Relaxed surfaces of Bi2Te3 (R-3m)

Miller indices refer to the conventional cell with roughly a = 4.4 Å, c = 32.5 Å. A slab's termination, or an adsorbate's site, needn't be the most stable one. Unless it was free, the lattice is the bulk crystal's, which may come from another functional.

A (0001) slab (4 Bi and 6 Te atoms), relaxed in r2SCAN with the first 6 atoms held:
10
Lattice="4.419 0 0 -2.2095 3.827 0 0 0 32.7602" pbc="T T F"
Te 0 2.551 10.989
Bi 0 0 13.042
Te 2.209 1.276 14.748
Te 0 2.551 18.012
Bi 0 0 19.718
Te 2.209 1.276 21.771
Te 0 0 7.239
Bi 2.209 1.276 8.94
Bi 0 2.551 23.82
Te 0 0 25.521
